Relaxed structures: NiAl(110) on Ta-ended TaN(0001) (ε-TaN structure)

The metal film is strained to fit the substrate, and the learned potential PET-MAD placed it. DFT then relaxed the substrate's upper half and the film's two nearest planes, with the rest of the film rigid.

The substrate's slab alone (36 N and 36 Ta atoms), relaxed in r2SCAN+rVV10:
72
Lattice="5.189 0 0 0 17.9752 0 0 0 26.4142" pbc="T T F"
Ta 0 0 5.5
N 1.933 0 5.515
N 4.222 1.674 5.515
N 1.627 2.819 5.515
Ta 2.594 4.494 5.5
N 4.527 4.494 5.515
N 1.628 6.168 5.515
N 4.222 7.313 5.515
Ta 0 8.987 5.5
N 1.933 8.987 5.515
N 4.222 10.662 5.515
N 1.627 11.807 5.515
Ta 2.594 13.481 5.5
N 4.527 13.481 5.515
N 1.628 15.155 5.515
N 4.222 16.301 5.515
Ta 2.594 1.498 6.701
Ta 0 2.996 6.701
Ta 0 5.992 6.701
Ta 2.594 7.49 6.701
Ta 2.594 10.486 6.701
Ta 0 11.983 6.701
Ta 0 14.979 6.701
Ta 2.594 16.477 6.701
Ta 0 0 8.281
N 2.038 0 8.281
N 4.17 1.765 8.281
N 1.576 2.729 8.281
Ta 2.595 4.494 8.281
N 4.632 4.494 8.281
N 1.576 6.259 8.281
N 4.17 7.223 8.281
Ta 0 8.988 8.281
N 2.038 8.988 8.281
N 4.17 10.752 8.281
N 1.576 11.717 8.281
Ta 2.595 13.481 8.281
N 4.632 13.481 8.281
N 1.576 15.246 8.281
N 4.17 16.21 8.281
Ta 2.594 1.497 9.713
Ta 0 2.996 9.713
Ta 0 5.991 9.713
Ta 2.595 7.49 9.713
Ta 2.594 10.485 9.713
Ta 0 11.983 9.713
Ta 0 14.979 9.713
Ta 2.595 16.477 9.713
Ta 0 0 11.213
N 2.029 0 11.165
N 4.174 1.758 11.165
N 1.58 2.736 11.166
Ta 2.594 4.494 11.213
N 4.623 4.494 11.165
N 1.58 6.251 11.165
N 4.174 7.23 11.166
Ta 0 8.988 11.213
N 2.029 8.988 11.165
N 4.174 10.745 11.165
N 1.58 11.723 11.166
Ta 2.594 13.481 11.213
N 4.623 13.481 11.165
N 1.58 15.239 11.165
N 4.174 16.217 11.166
Ta 2.597 1.497 12.582
Ta 0.001 2.998 12.583
Ta 0.002 5.99 12.582
Ta 2.596 7.492 12.583
Ta 2.597 10.484 12.582
Ta 0.001 11.986 12.583
Ta 0.002 14.978 12.582
Ta 2.596 16.479 12.583

The strained film alone (32 Al and 32 Ni atoms), relaxed in r2SCAN+rVV10:
64
Lattice="5.189 0 0 0 17.9752 0 0 0 26.4142" pbc="T T F"
Al 3.47 1.08 14.834
Al 1.524 3.327 14.834
Al 4.767 5.574 14.834
Al 2.821 7.821 14.834
Al 0.875 10.068 14.834
Al 4.118 12.315 14.834
Al 2.172 14.562 14.834
Al 0.226 16.809 14.834
Ni 0.875 1.08 15.066
Ni 4.118 3.327 15.066
Ni 2.172 5.574 15.066
Ni 0.227 7.821 15.066
Ni 3.47 10.068 15.066
Ni 1.524 12.315 15.066
Ni 4.767 14.562 15.066
Ni 2.821 16.809 15.066
Al 5.091 2.203 16.92
Al 3.145 4.45 16.92
Al 1.199 6.697 16.92
Al 4.442 8.944 16.92
Al 2.496 11.191 16.92
Al 0.55 13.438 16.92
Al 3.794 15.685 16.92
Al 1.848 17.932 16.92
Ni 2.496 2.203 16.951
Ni 0.55 4.45 16.951
Ni 3.794 6.697 16.951
Ni 1.848 8.944 16.951
Ni 5.091 11.191 16.951
Ni 3.145 13.438 16.951
Ni 1.199 15.685 16.951
Ni 4.442 17.932 16.951
Ni 0.875 1.08 18.907
Al 3.47 1.08 18.907
Al 1.524 3.327 18.907
Ni 4.118 3.327 18.907
Ni 2.172 5.574 18.907
Al 4.767 5.574 18.907
Ni 0.226 7.821 18.907
Al 2.821 7.82 18.907
Al 0.875 10.067 18.907
Ni 3.47 10.067 18.907
Ni 1.524 12.314 18.907
Al 4.118 12.314 18.907
Al 2.172 14.561 18.907
Ni 4.767 14.561 18.907
Al 0.226 16.808 18.907
Ni 2.821 16.808 18.907
Ni 2.497 2.203 20.928
Al 5.091 2.203 20.928
Ni 0.551 4.45 20.928
Al 3.145 4.45 20.928
Al 1.199 6.697 20.928
Ni 3.794 6.697 20.928
Ni 1.848 8.944 20.928
Al 4.442 8.944 20.928
Al 2.497 11.191 20.928
Ni 5.091 11.191 20.928
Al 0.551 13.438 20.928
Ni 3.145 13.438 20.928
Ni 1.199 15.685 20.928
Al 3.794 15.685 20.928
Al 1.848 17.932 20.928
Ni 4.442 17.932 20.928
